Relaxed structures from a DFT study of an N vacancy near the interface of Si2N2O on Si(001)

They can include metastable forms and reference structures, such as a clean host or a free molecule. Learned potentials proposed many of the starting structures, and made any amorphous part.

A periodic cell (H16N99O50Si322, charge +1), relaxed in HSE06:
487
Lattice="11.5491 11.5491 0 -11.5491 11.5491 0 -0.0578 0.2343 28.0609" pbc="T T T"
N -0.158 0.248 0.143
O -4.209 7.49 0.09
O 7.345 7.599 0.116
N -0.204 11.778 0.194
N 3.546 14.866 0.386
N -7.94 15.015 0.404
Si -2.005 3.917 0.738
Si -4.99 11.454 0.675
Si 6.581 11.515 0.678
Si -5.671 7.642 0.849
Si -6.217 15.232 0.754
Si 5.885 7.689 0.881
Si 1.359 7.777 0.932
Si -10.107 11.902 0.888
Si 1.403 11.886 0.907
Si -1.891 15.447 0.924
Si 1.387 19.322 0.919
Si -1.069 7.814 1.027
Si -1.831 11.657 1.003
Si 9.759 11.664 0.968
Si 5.138 15.245 0.953
Si -1.037 19.36 1.027
Si 2.159 4.086 1.172
Si 2.133 15.572 1.168
Si -9.621 9.819 2.044
Si -1.898 5.87 2.106
Si -5.573 9.635 2.115
Si 5.973 9.687 2.115
Si 1.915 9.816 2.051
Si -5.688 13.361 2.079
Si 5.859 13.364 2.132
Si -5.838 17.241 2.09
Si 5.606 17.271 2.191
Si -1.85 17.445 2.169
Si -1.973 2.065 2.254
Si -1.78 9.686 2.275
Si -1.954 13.569 2.349
Si -1.757 21.244 2.252
Si 1.729 2.113 2.401
Si 1.939 6.017 2.399
Si 1.714 13.633 2.43
Si 1.965 17.54 2.38
Si -7.628 9.757 3.389
Si 3.917 9.768 3.389
Si -3.885 5.818 3.454
Si -7.686 13.47 3.462
Si 3.845 13.461 3.498
Si -3.859 17.368 3.459
Si -0.052 5.785 3.626
Si 3.916 5.893 3.617
Si -3.749 9.612 3.586
Si 7.814 9.63 3.567
Si 0.112 9.75 3.629
Si -3.904 13.522 3.605
Si 7.674 13.542 3.6
Si 0.124 21.307 3.621
Si -0.136 2.056 3.736
Si -0.005 17.342 3.652
Si 3.861 17.484 3.707
Si -0.118 13.574 3.802
Si -7.676 15.426 4.848
Si -3.851 3.942 4.903
Si -3.842 7.7 4.926
Si 0.006 7.771 4.932
Si -7.657 7.902 4.929
Si 3.921 7.865 4.874
Si -7.69 11.603 4.878
Si -3.834 11.572 4.927
Si 3.853 11.594 4.902
Si 7.73 11.585 4.917
Si 3.862 15.429 4.876
Si -3.856 15.481 4.899
Si -3.837 19.264 4.914
Si 0.026 19.335 4.942
Si -0.002 0.088 5.01
Si 0.002 11.607 5.05
Si -0.043 3.949 5.059
Si -0.034 15.498 5.08
Si 1.97 7.769 6.248
Si -5.783 15.486 6.249
Si -1.982 3.939 6.342
Si 1.967 3.896 6.26
Si -5.757 7.804 6.311
Si -1.923 7.752 6.31
Si 5.796 7.804 6.295
Si -9.592 11.627 6.293
Si -5.775 11.608 6.264
Si -1.95 11.593 6.345
Si 1.961 11.612 6.321
Si 5.785 11.611 6.26
Si 9.61 11.602 6.334
Si 1.965 15.443 6.291
Si -1.986 15.484 6.342
Si 5.769 15.485 6.255
Si -1.918 19.304 6.3
Si 1.957 19.344 6.293
Si 1.963 5.823 7.606
Si 5.754 5.843 7.633
Si -9.602 13.551 7.648
Si -5.772 13.559 7.612
Si 5.78 13.558 7.614
Si 1.962 17.378 7.624
Si 5.753 17.39 7.643
Si -1.949 1.998 7.669
Si -1.943 5.841 7.696
Si -9.624 9.71 7.663
Si -5.77 9.725 7.673
Si -1.956 9.675 7.695
Si 1.935 9.677 7.652
Si 5.782 9.723 7.663
Si 9.599 9.681 7.684
Si -1.951 13.544 7.671
Si 1.945 13.543 7.666
Si -1.946 17.392 7.69
Si 0.002 2.003 8.992
Si -3.883 5.834 9.031
Si 0.032 5.798 8.979
Si 3.841 5.818 9.011
Si -7.701 9.718 9.029
Si 0.006 9.681 9.012
Si 3.853 9.711 9.023
Si -0.003 13.548 8.999
Si -7.685 13.572 8.996
Si -3.878 13.554 9.015
Si 3.868 13.571 9.002
Si 7.674 13.555 9.016
Si 0.025 17.347 8.983
Si -3.885 17.383 9.026
Si 3.843 17.368 9.022
Si 0 21.243 9.019
Si -3.876 9.722 9.061
Si 7.677 9.721 9.051
Si 0.017 7.719 10.319
Si 3.837 7.752 10.331
Si 0.017 19.272 10.317
Si 3.838 19.305 10.337
Si 0.006 3.899 10.396
Si -3.896 7.765 10.361
Si 7.654 7.764 10.355
Si -11.555 11.645 10.361
Si -0.003 11.635 10.357
Si -7.7 11.677 10.372
Si -3.879 11.668 10.411
Si 3.849 11.672 10.368
Si 7.669 11.666 10.406
Si 0.004 15.447 10.399
Si -7.722 15.455 10.415
Si -3.879 15.45 10.412
Si 3.829 15.453 10.422
Si 7.671 15.451 10.414
Si -1.926 7.728 11.633
Si -1.926 19.274 11.627
Si -5.819 7.726 11.712
Si 5.728 7.727 11.704
Si 1.926 7.758 11.69
Si -1.923 11.649 11.722
Si -9.629 11.711 11.721
Si 1.921 11.71 11.72
Si 9.622 11.654 11.722
Si 1.925 19.305 11.692
Si -1.928 3.894 11.759
Si 1.902 3.898 11.813
Si -5.812 11.675 11.777
Si 5.737 11.676 11.772
Si -5.809 15.429 11.789
Si -1.931 15.437 11.759
Si 1.901 15.445 11.814
Si 5.743 15.432 11.794
Si -1.92 9.653 12.947
Si -1.924 21.2 12.937
Si -9.641 9.739 12.951
Si -5.847 9.675 12.993
Si 1.906 9.74 12.951
Si 5.693 9.676 12.984
Si -1.971 17.406 13.049
Si -1.976 5.861 13.054
Si 1.921 5.872 13.11
Si -5.803 17.366 13.107
Si 1.923 17.419 13.112
Si 5.748 17.366 13.116
Si -1.895 1.981 13.172
Si -1.889 13.525 13.172
Si -9.661 13.543 13.258
Si 1.889 13.541 13.259
Si -5.828 13.557 13.253
Si 5.721 13.559 13.253
Si -3.875 9.54 14.21
Si 7.666 9.54 14.193
Si -7.776 9.689 14.337
Si 3.769 9.699 14.336
Si 0.001 9.828 14.28
Si -0.004 21.363 14.269
Si -0.06 6 14.38
Si -0.057 17.532 14.382
Si -3.874 5.779 14.467
Si 3.848 5.804 14.5
Si -3.816 13.482 14.518
Si 7.73 13.49 14.523
Si -3.874 17.33 14.452
Si 3.849 17.348 14.506
Si -0.039 2.037 14.681
Si -7.764 13.524 14.703
Si 3.787 13.531 14.702
Si -0.034 13.584 14.687
Si -3.895 11.365 15.596
Si 7.646 11.363 15.58
Si -3.95 7.748 15.738
Si 3.768 7.805 15.715
Si -0.032 8.002 15.668
Si -3.958 19.3 15.719
Si 3.766 19.347 15.721
Si -0.036 19.535 15.658
Si -0.025 4.195 15.831
Si -0.005 15.731 15.844
Si -3.749 3.891 15.901
Si -7.764 11.429 15.91
Si 3.784 11.441 15.909
Si -0.115 11.493 15.945
Si -3.737 15.441 15.877
Si -0.133 23.034 15.922
Si 3.791 3.999 16.068
Si 3.794 15.547 16.077
Si -1.999 8.224 16.925
Si -5.711 10.681 16.896
Si 5.833 10.689 16.884
Si -2.01 19.772 16.902
Si 5.644 8.183 17.045
Si 1.844 7.872 17.076
Si -5.906 8.168 17.061
Si 1.833 19.393 17.073
Si -9.754 11.078 17.234
Si -2.189 11.118 17.169
Si 9.345 11.115 17.151
Si -5.663 15.22 17.194
Si 5.875 15.217 17.225
Si -1.836 4.428 17.313
Si 1.771 4.645 17.296
Si 1.82 11.11 17.27
Si -1.832 15.972 17.297
Si 1.788 16.176 17.328
N 1.673 6.3 18.022
N 1.901 9.446 17.985
N 9.084 9.589 18.043
O -2.27 12.54 18.025
O 9.258 12.552 17.985
N 1.673 17.835 18.027
N 1.864 20.975 17.969
N -2.456 9.594 18.058
N -5.459 13.746 18.236
H -1.501 3.357 18.273
N 6.056 13.74 18.261
H -1.515 14.902 18.263
O -6.24 7.257 18.428
O 5.313 7.27 18.42
Si -1.803 18.128 18.447
O 1.442 3.503 18.457
Si -1.793 6.585 18.478
O 1.486 15.041 18.497
N -9.659 12.193 18.577
N 1.922 12.203 18.629
N -5.259 16.244 18.603
N 6.276 16.235 18.626
Si -5.403 12.046 18.721
Si 6.134 12.043 18.717
N -3.294 7.172 19.11
N -3.306 18.702 19.097
Si 1.681 2.194 19.362
Si 5.505 5.987 19.403
Si 1.712 13.756 19.446
Si 5.475 17.521 19.427
Si -3.255 8.866 19.489
Si 8.293 8.853 19.472
Si -2.711 12.995 19.501
Si 8.82 13.006 19.464
Si -4.884 14.814 19.463
Si 6.609 14.806 19.505
N -6.709 11.23 19.605
N 4.842 11.21 19.601
N -0.548 18.57 19.625
Si 1.113 6.552 19.668
N -0.535 7.014 19.677
Si 1.653 9.448 19.686
Si -8.265 11.876 19.666
Si 3.302 11.889 19.727
Si 1.098 18.086 19.678
Si 1.627 20.973 19.67
H -3.668 6.69 19.92
N -4.082 12.046 19.894
N 7.476 12.025 19.866
N -8.21 13.609 19.869
H -3.628 18.232 19.937
N 4.077 5.133 19.96
O -4.736 9.415 19.953
O 6.812 9.386 19.953
O 0.08 9.63 20.037
N 3.349 13.593 20.002
N -3.301 14.568 19.959
N 8.217 14.562 19.95
N 4.084 16.68 20.013
O 0.066 21.165 20.072
N 2.108 7.894 20.335
N 2.096 19.441 20.334
O 10.107 12.717 20.409
O -1.448 12.714 20.471
Si -7.424 14.971 20.461
N -9.059 10.616 20.564
N 2.523 10.608 20.627
Si -0.711 8.389 20.736
Si 5.504 10.023 20.749
Si 4.092 14.965 20.686
Si -0.726 19.9 20.726
N 1.387 5.272 20.757
O -5.306 6.48 20.829
O 6.209 6.455 20.845
Si -6.049 10.033 20.763
O -5.866 14.68 20.773
O 5.687 14.671 20.849
N 1.314 16.865 20.805
N 0.797 2.482 20.916
N -2.331 20.34 20.934
N -2.321 8.813 20.953
N 0.782 14.049 20.957
Si 3.014 5.482 21.239
Si 2.973 17.029 21.255
N -6.833 8.607 21.438
N 4.732 8.601 21.451
Si -0.732 2.058 21.558
Si -4.096 11.904 21.613
Si 7.479 11.884 21.58
Si -0.726 13.62 21.608
Si -3.129 3.264 21.659
O -1.511 3.496 21.742
Si -3.134 14.821 21.675
N 3.103 3.797 21.843
Si 1.261 3.904 21.771
Si 3.075 8.155 21.794
O -1.529 15.048 21.804
Si 1.307 15.46 21.821
Si 3.065 19.689 21.799
N 3.027 15.438 21.896
N 6.014 11.137 21.991
N -5.575 11.173 22.013
H -3.857 4.438 22.118
Si -5.657 7.457 22.107
Si 5.902 7.45 22.131
H -3.885 16 22.084
O -0.04 8.177 22.202
Si -9.172 10.79 22.232
O -0.086 19.604 22.192
Si 2.404 10.776 22.303
N 8.691 10.973 22.336
N -2.885 10.994 22.368
N 3.062 6.589 22.489
Si -2.879 9.309 22.492
Si 8.683 9.288 22.478
N -3.545 13.34 22.496
N 8.034 13.319 22.465
N 3.059 18.147 22.52
O -8.013 11.833 22.566
N -4.395 8.485 22.744
N 7.219 8.382 22.783
O -10.5 11.446 22.819
O 3.603 11.699 22.772
O 1.065 11.448 22.85
N 2.558 9.245 22.999
N -8.986 9.289 22.967
N -0.821 1.432 23.18
Si 5.13 11.874 23.233
Si -6.531 11.973 23.17
N -0.825 12.975 23.224
N -6.484 13.689 23.254
H -5.604 14.178 23.309
Si -7.942 14.515 23.333
N 0.818 4.25 23.429
Si -2.444 12.288 23.425
Si 9.122 12.27 23.391
N 5.142 13.587 23.381
H 6.014 14.094 23.404
N -6.169 6.39 23.471
N 5.354 6.438 23.515
N 0.748 15.819 23.483
H -4.783 8.822 23.624
H 6.929 8.572 23.741
Si 0.787 1.123 23.838
Si -0.469 8.079 23.763
Si -0.515 19.539 23.755
O -3.593 6.056 23.868
N -1.823 9.149 23.925
Si 0.788 12.654 23.902
N -9.371 13.728 23.89
N -1.808 20.679 23.898
Si 3.743 6.051 23.992
N -1.011 6.498 23.968
N 2.174 13.695 23.973
Si 3.772 17.529 23.995
N -1.152 17.992 24.025
O -3.76 17.28 24.092
N 3.446 4.379 24.323
Si 3.851 14.16 24.308
Si -0.223 5.09 24.413
N 3.478 15.873 24.444
Si -0.302 16.617 24.513
Si -5.015 5.987 24.617
Si 2.113 20.881 24.617
Si 2.156 9.357 24.659
Si 1.872 15.248 24.697
Si 1.927 3.69 24.772
Si -2.339 5.939 24.839
N 5.447 11.377 24.824
N -6.376 11.455 24.778
Si -5.181 17.534 24.781
N 0.85 19.684 24.809
N 0.862 8.194 24.864
H -9.952 10.631 24.936
H 1.695 10.684 24.944
N -3.037 11.614 24.938
N 8.554 11.592 24.904
N -1.659 4.358 25.03
H -6.576 10.497 25.037
Si -2.434 17.408 24.958
H 5.324 10.424 25.131
N -1.715 15.875 25.21
Si -2.348 10.072 25.295
Si 9.263 10.069 25.262
O 6.57 16.052 25.266
N 3.21 6.814 25.429
O -10.944 12.36 25.417
N 3.205 18.341 25.414
O 0.526 12.299 25.463
O -5.548 16.192 25.606
O -8.166 9.312 25.706
N 0.768 5.449 25.828
O -5.106 7.151 25.755
O 6.426 7.282 25.766
O 3.401 9.326 25.766
Si 1.511 6.967 25.886
N 0.67 17.057 25.908
Si 1.51 18.508 25.881
N 4.141 13.631 25.97
O -3.461 9.211 26.117
O 8.171 9.232 26.131
Si -6.125 12.483 26.1
Si 5.45 12.55 26.072
N -4.698 13.519 26.121
N 6.898 13.528 26.146
O -2.638 6.696 26.245
O -1.052 22.079 26.223
O -1.145 10.524 26.295
N 9.827 13.306 26.326
N -7.096 13.863 26.348
O -2.713 18.216 26.332
N 1.736 3.216 26.402
Si 8.291 12.55 26.374
Si -3.31 12.58 26.408
N -1.78 13.324 26.432
N 1.665 14.792 26.364
Si -1.756 3.448 26.463
Si 11.03 12.067 26.52
Si -3.848 7.727 26.6
Si -0.587 12.057 26.579
Si -5.672 14.899 26.607
Si 6.914 15.19 26.621
Si -3.846 19.335 26.635
Si 3.528 19.521 26.639
Si 3.519 7.982 26.681
Si -1.825 14.998 26.658
Si 2.97 13.981 27.165
Si 0.858 4.4 27.29
Si -8.495 14.052 27.27
Si 0.844 15.962 27.298
N -3.136 3.895 27.386
N 1.964 7.653 27.408
O -6.005 11.506 27.405
N 1.975 19.231 27.386
O 5.492 11.69 27.463
O 5.829 15.778 27.619
N -0.714 3.995 27.701
O -6.851 8.057 27.717
H -1.526 8.176 27.674
O -3.066 15.422 27.706
H -1.504 19.688 27.674
O 4.68 8.049 27.765
O -9.033 12.596 27.824
O 2.424 12.564 27.802
N -0.687 15.522 27.813
N -3.396 11.858 28.035
N 8.185 11.857 28.005

A periodic cell (H16N99O50Si322, net moment 1 μB), relaxed in HSE06:
487
Lattice="11.5491 11.5491 0 -11.5491 11.5491 0 -0.0578 0.2343 28.0609" pbc="T T T"
O -4.219 7.506 0.087
O 7.355 7.556 0.091
N -0.198 0.242 0.163
N -0.232 11.805 0.186
N -7.915 14.924 0.204
N 3.462 14.887 0.381
Si -6.223 15.166 0.641
Si -2.028 3.922 0.741
Si -5.037 11.488 0.688
Si 6.556 11.508 0.678
Si -5.68 7.637 0.854
Si 5.893 7.653 0.853
Si 1.374 7.761 0.919
Si -10.14 11.888 0.881
Si 1.378 11.877 0.904
Si 5.066 15.24 0.947
Si 1.381 19.302 0.919
Si -1.06 7.805 1.023
Si -1.857 11.647 0.987
Si 9.725 11.659 0.979
Si -1.034 19.348 1.037
Si 2.218 4.029 1.058
Si 2.005 15.55 1.164
Si -1.152 15.463 1.345
Si -9.632 9.806 2.037
Si 1.906 9.804 2.045
Si -5.843 17.187 2.038
Si -1.902 5.868 2.107
Si -5.591 9.639 2.104
Si 5.97 9.659 2.098
Si -5.692 13.38 2.086
Si 5.827 13.364 2.126
Si 5.595 17.261 2.186
Si -1.989 2.068 2.256
Si 1.973 5.957 2.335
Si -1.782 9.68 2.265
Si -1.799 17.478 2.26
Si -1.767 21.232 2.257
Si 1.749 2.113 2.366
Si -1.924 13.529 2.374
Si 1.696 13.604 2.448
Si 1.925 17.522 2.388
Si -7.639 9.753 3.386
Si 3.916 9.757 3.377
Si -3.868 17.352 3.437
Si -3.893 5.815 3.451
Si 3.833 13.447 3.505
Si -7.686 13.471 3.463
Si -0.025 5.763 3.588
Si 3.929 5.875 3.587
Si -3.757 9.618 3.57
Si 7.803 9.62 3.564
Si 0.11 9.746 3.627
Si 7.653 13.546 3.594
Si -3.898 13.555 3.596
Si 0.121 21.307 3.625
Si -0.122 2.07 3.709
Si 0.015 17.41 3.744
Si 3.844 17.476 3.693
Si -0.111 13.524 3.85
Si -7.672 15.426 4.845
Si -3.856 3.941 4.902
Si -3.846 7.705 4.916
Si 0.02 7.753 4.905
Si 3.925 7.849 4.855
Si -7.664 7.894 4.924
Si -7.686 11.601 4.873
Si -3.826 11.585 4.908
Si 3.857 11.578 4.903
Si 7.724 11.584 4.907
Si 3.856 15.425 4.873
Si -3.848 15.494 4.908
Si -3.841 19.251 4.906
Si 0.007 0.103 4.993
Si -0.036 3.95 5.048
Si 0.048 19.381 5.014
Si 0.022 11.571 5.092
Si -0.03 15.493 5.08
Si 1.977 7.76 6.236
Si -5.78 15.486 6.249
Si -1.978 3.938 6.331
Si 1.971 3.897 6.256
Si -1.915 7.743 6.288
Si -5.758 7.802 6.303
Si 5.796 7.799 6.288
Si -9.588 11.632 6.289
Si -5.766 11.612 6.254
Si -1.951 11.586 6.348
Si 1.983 11.591 6.343
Si 5.788 11.607 6.261
Si 9.614 11.608 6.317
Si 1.966 15.437 6.295
Si -1.976 15.486 6.348
Si 5.765 15.485 6.253
Si -1.927 19.312 6.312
Si 1.982 19.365 6.331
Si -5.795 5.841 7.64
Si 1.967 5.822 7.603
Si 5.758 5.843 7.634
Si -9.597 13.553 7.645
Si -5.766 13.559 7.61
Si 5.783 13.557 7.613
Si 1.966 17.377 7.63
Si -1.944 1.999 7.661
Si -1.94 5.84 7.686
Si -9.606 9.73 7.684
Si -5.764 9.726 7.666
Si -1.952 9.664 7.687
Si 1.95 9.658 7.661
Si 5.786 9.717 7.662
Si 9.597 9.694 7.684
Si -1.947 13.542 7.672
Si 1.953 13.537 7.671
Si -1.941 17.395 7.696
Si 0.006 2.004 8.988
Si -3.878 5.833 9.025
Si 0.034 5.798 8.973
Si 3.845 5.818 9.011
Si -7.684 9.732 9.04
Si 0.011 9.677 9.008
Si 3.864 9.703 9.032
Si 0.002 13.546 9
Si -7.679 13.575 8.995
Si -3.873 13.554 9.016
Si 3.875 13.57 9.006
Si 7.68 13.556 9.012
Si -3.881 17.384 9.028
Si 0.03 17.35 8.987
Si 3.847 17.368 9.025
Si 0.003 21.248 9.019
Si -3.87 9.715 9.056
Si 7.679 9.727 9.053
Si 0.022 7.716 10.318
Si 3.848 7.747 10.34
Si 0.022 19.276 10.32
Si 3.843 19.309 10.337
Si 0.012 3.9 10.393
Si -3.89 7.761 10.361
Si -11.551 11.649 10.362
Si 0.004 11.632 10.356
Si -7.689 11.687 10.38
Si -3.872 11.665 10.407
Si 3.856 11.67 10.371
Si 7.673 11.671 10.409
Si 0.009 15.447 10.4
Si -7.716 15.456 10.416
Si -3.874 15.452 10.414
Si 3.836 15.454 10.425
Si 7.678 15.452 10.412
Si -3.886 19.317 10.356
Si -1.919 7.725 11.633
Si -1.919 19.279 11.633
Si -5.814 7.727 11.711
Si 5.741 7.726 11.71
Si 1.932 7.757 11.691
Si -1.917 11.65 11.72
Si -9.623 11.717 11.723
Si 1.927 11.71 11.72
Si 9.628 11.658 11.725
Si 1.931 19.311 11.693
Si -1.921 3.894 11.76
Si 1.907 3.9 11.812
Si -5.801 11.682 11.78
Si 5.743 11.678 11.776
Si -5.802 15.433 11.792
Si -1.924 15.441 11.762
Si 1.907 15.447 11.816
Si 5.751 15.432 11.795
Si -1.913 9.652 12.943
Si -1.915 21.206 12.944
Si -9.637 9.744 12.952
Si -5.844 9.678 12.988
Si 1.915 9.74 12.951
Si 5.705 9.677 12.988
Si -1.964 5.859 13.058
Si 1.929 5.873 13.113
Si -5.791 17.368 13.114
Si -1.964 17.409 13.055
Si 1.929 17.423 13.112
Si 5.756 17.368 13.116
Si -1.885 1.983 13.177
Si -1.883 13.527 13.173
Si -9.654 13.547 13.262
Si 1.896 13.543 13.259
Si -5.819 13.564 13.258
Si 5.73 13.561 13.256
Si -3.872 9.541 14.2
Si 7.676 9.543 14.201
Si -7.771 9.698 14.336
Si 3.779 9.697 14.337
Si 0.008 9.828 14.276
Si 0.005 21.377 14.278
Si -0.049 5.995 14.389
Si -0.05 17.543 14.386
Si -3.866 5.778 14.466
Si 3.857 5.807 14.503
Si -3.808 13.489 14.523
Si 7.74 13.49 14.526
Si -3.864 17.327 14.465
Si 3.857 17.353 14.505
Si -0.028 2.043 14.691
Si -7.755 13.534 14.706
Si 3.795 13.532 14.704
Si -0.027 13.589 14.687
Si -3.889 11.365 15.585
Si 7.658 11.366 15.588
Si -3.947 7.751 15.728
Si 3.774 7.806 15.72
Si -0.022 8.003 15.666
Si -3.95 19.301 15.727
Si 3.773 19.354 15.718
Si -0.027 19.549 15.665
Si -0.001 15.74 15.845
Si -3.736 3.892 15.902
Si -0.001 4.195 15.85
Si -7.755 11.438 15.908
Si 3.796 11.438 15.908
Si -0.108 11.494 15.939
Si -3.735 15.44 15.897
Si -0.113 23.043 15.94
Si 3.803 4.009 16.075
Si 3.805 15.552 16.076
Si -1.997 8.23 16.908
Si -5.705 10.684 16.886
Si 5.844 10.684 16.89
Si -2.002 19.778 16.908
Si 1.85 7.872 17.084
Si -5.899 8.171 17.055
Si 5.651 8.174 17.057
Si 1.846 19.412 17.079
Si -2.186 11.121 17.157
Si 9.359 11.121 17.163
Si -5.663 15.22 17.218
Si 5.887 15.213 17.224
Si -1.823 4.433 17.315
Si 1.797 4.649 17.324
Si -9.727 11.1 17.259
Si 1.828 11.105 17.261
Si -1.824 15.978 17.308
Si 1.796 16.189 17.32
N 1.679 6.311 18.027
N 1.903 9.449 17.986
N -2.452 9.597 18.044
N 9.091 9.595 18.048
O -2.272 12.554 17.996
O 9.27 12.552 18.002
N 1.68 17.848 18.021
N 1.892 20.991 17.98
N -5.481 13.742 18.249
H -1.498 3.363 18.28
N 6.069 13.737 18.258
H -1.494 14.911 18.274
O -6.231 7.252 18.417
O 5.322 7.263 18.425
O 1.499 3.499 18.476
Si -1.786 6.596 18.463
O 1.496 15.044 18.478
Si -1.794 18.137 18.456
N -9.622 12.204 18.604
N 1.933 12.206 18.609
N -5.259 16.239 18.617
N 6.292 16.232 18.623
Si -5.406 12.045 18.714
Si 6.143 12.039 18.723
N -3.292 7.17 19.091
N -3.298 18.713 19.092
Si 1.721 2.205 19.414
Si 5.488 5.975 19.421
Si 1.723 13.755 19.421
Si 5.489 17.519 19.419
Si -3.253 8.863 19.473
Si 8.294 8.858 19.478
Si -2.717 13.007 19.474
Si 8.83 13.003 19.483
Si -4.926 14.808 19.493
Si 6.623 14.802 19.503
N -0.537 7.061 19.643
N -6.702 11.209 19.589
N 4.848 11.206 19.601
N -0.539 18.588 19.632
Si 1.105 6.567 19.677
Si 1.653 9.46 19.691
Si -8.243 11.887 19.707
Si 3.309 11.891 19.717
Si 1.105 18.098 19.673
Si 1.65 20.992 19.684
H -3.655 6.69 19.907
O -4.741 9.393 19.922
N -4.069 12.032 19.866
N 7.478 12.026 19.875
N -3.322 14.566 19.943
H -3.655 18.234 19.912
N 4.09 5.135 19.986
O 6.814 9.389 19.955
O 0.079 9.663 20.037
N -8.19 13.594 19.966
N 3.361 13.596 19.975
N 8.225 14.561 19.957
N 4.097 16.676 19.999
O 0.081 21.187 20.055
N 2.101 7.915 20.342
N 2.101 19.446 20.331
O -1.446 12.722 20.436
O 10.104 12.714 20.438
N -9.027 10.615 20.602
N 2.52 10.63 20.621
Si -7.449 14.966 20.649
Si -0.711 8.414 20.723
Si -6.046 10.013 20.738
Si 4.104 14.96 20.668
Si -0.714 19.93 20.723
N 1.323 5.318 20.77
O -5.296 6.476 20.824
O 6.239 6.466 20.839
Si 5.5 10.014 20.757
O -5.857 14.673 20.831
O 5.695 14.664 20.843
N 1.328 16.858 20.776
N 0.787 2.495 20.918
N -2.328 8.817 20.94
N 0.791 14.042 20.927
N -2.325 20.351 20.938
Si 2.979 5.478 21.229
Si 2.983 17.019 21.237
N -6.831 8.595 21.433
N 4.726 8.593 21.453
Si -0.721 2.07 21.575
Si -4.077 11.897 21.582
Si 7.473 11.885 21.591
Si -0.724 13.625 21.574
Si -3.133 14.822 21.653
Si 8.416 14.809 21.67
O -1.524 3.493 21.77
Si 1.318 3.906 21.771
Si 3.067 8.141 21.811
O -1.524 15.052 21.763
Si 1.32 15.45 21.788
Si 3.066 19.674 21.797
N 3.035 3.883 21.859
N 3.038 15.428 21.878
N -5.542 11.14 21.974
N 6.005 11.139 21.997
H -3.871 4.433 22.118
Si 5.893 7.436 22.128
Si -5.653 7.451 22.103
H -3.871 16.001 22.082
O -0.052 8.198 22.194
O -0.066 19.669 22.191
Si -9.152 10.761 22.276
Si 2.403 10.786 22.296
N 8.682 10.973 22.346
N -2.869 10.994 22.351
N 3.039 6.585 22.504
Si -2.879 9.309 22.483
Si 8.673 9.288 22.482
N -3.534 13.335 22.47
N 8.024 13.318 22.478
N 3.058 18.128 22.506
N -4.39 8.477 22.739
O -7.962 11.695 22.745
N 7.202 8.392 22.78
O -10.495 11.425 22.82
O 3.594 11.722 22.763
O 1.058 11.442 22.852
N -9.003 9.237 22.977
N 2.563 9.261 22.994
N -0.812 1.423 23.193
Si -6.439 11.857 23.212
Si 5.119 11.882 23.235
N -0.823 12.986 23.194
H -5.527 14.062 23.348
N 0.766 4.262 23.418
Si -2.435 12.293 23.399
Si 9.125 12.272 23.395
N -6.407 13.569 23.353
N 5.135 13.594 23.394
H 6.007 14.101 23.427
N 0.758 15.812 23.43
N -6.177 6.388 23.467
N 5.342 6.402 23.499
H -4.775 8.812 23.622
H 6.888 8.624 23.721
Si -0.506 19.575 23.748
Si -0.473 8.092 23.756
Si 0.793 1.086 23.863
O -3.613 6.059 23.873
N -1.828 9.158 23.923
Si 0.776 12.657 23.888
N -9.377 13.679 23.919
N -1.821 20.686 23.91
Si 3.732 5.977 23.983
N -1.035 6.516 23.959
N 2.16 13.694 23.969
O -3.742 17.326 24.028
Si 3.763 17.523 23.985
N -1.129 18.016 23.954
Si -7.707 14.157 24.253
Si 3.831 14.16 24.309
N 3.448 4.314 24.411
Si -0.248 5.113 24.423
N 3.458 15.873 24.445
Si -0.295 16.629 24.428
Si 1.855 3.675 24.642
Si -5.032 5.992 24.623
Si 2.129 20.872 24.629
Si 2.167 9.37 24.652
Si 1.848 15.255 24.683
Si -5.162 17.528 24.739
Si -2.356 5.957 24.84
N -6.162 11.319 24.804
N 5.42 11.382 24.83
N 0.836 19.706 24.832
N 0.856 8.225 24.856
H -9.895 10.64 24.926
N -3.019 11.627 24.918
N 8.542 11.602 24.908
Si -2.412 17.435 24.886
N -1.685 4.375 25.039
H 1.734 10.706 24.956
H -6.412 10.384 25.096
H 5.268 10.432 25.138
N -1.693 15.89 25.108
Si -2.353 10.081 25.287
Si 9.231 10.071 25.271
O 6.544 16.063 25.282
N 3.189 6.798 25.406
O -10.988 12.277 25.429
O 0.475 12.312 25.445
N 3.196 18.346 25.397
O -5.477 16.169 25.569
O 6.425 7.258 25.748
O -8.165 9.306 25.735
O 3.425 9.312 25.745
O -5.125 7.167 25.752
N 0.681 17.041 25.834
N 0.686 5.521 25.858
Si 1.497 6.99 25.875
N -7.437 13.611 25.915
Si 1.502 18.505 25.865
N 4.108 13.636 25.977
O -3.48 9.23 26.107
O 8.114 9.246 26.119
Si -6.17 12.48 26.057
Si 5.42 12.555 26.077
N -4.758 13.492 26.123
O -2.656 6.717 26.244
N 6.871 13.53 26.153
N 1.609 3.217 26.303
O -1.177 10.545 26.316
N 9.804 13.314 26.343
N 1.605 14.773 26.346
O -2.679 18.258 26.256
O -1.115 22.064 26.276
Si -3.341 12.56 26.39
Si 8.268 12.556 26.377
Si -1.778 3.458 26.47
Si 10.989 12.051 26.539
N -1.836 13.361 26.454
Si -3.865 7.746 26.595
Si -0.628 12.092 26.572
Si -1.942 15.055 26.571
Si 6.884 15.191 26.632
Si -3.847 19.326 26.603
Si 3.519 19.502 26.644
Si 3.529 7.959 26.651
Si -4.966 15.114 26.726
Si -8.606 13.984 27.09
O -3.422 15.488 27.115
Si 0.822 4.411 27.243
Si 2.922 13.987 27.159
Si 0.756 15.955 27.236
N -3.166 3.902 27.395
N 1.971 7.676 27.391
N 1.967 19.193 27.388
O -6.135 11.655 27.47
O 5.461 11.694 27.469
O 5.775 15.754 27.619
N -0.739 4.009 27.713
O -6.865 8.035 27.727
O 4.689 8.021 27.74
H -1.523 8.172 27.672
N -0.849 15.642 27.72
H -1.527 19.634 27.691
O -9.124 12.58 27.775
O 2.392 12.564 27.799
N -3.441 11.857 28.028
N 8.157 11.859 28.011
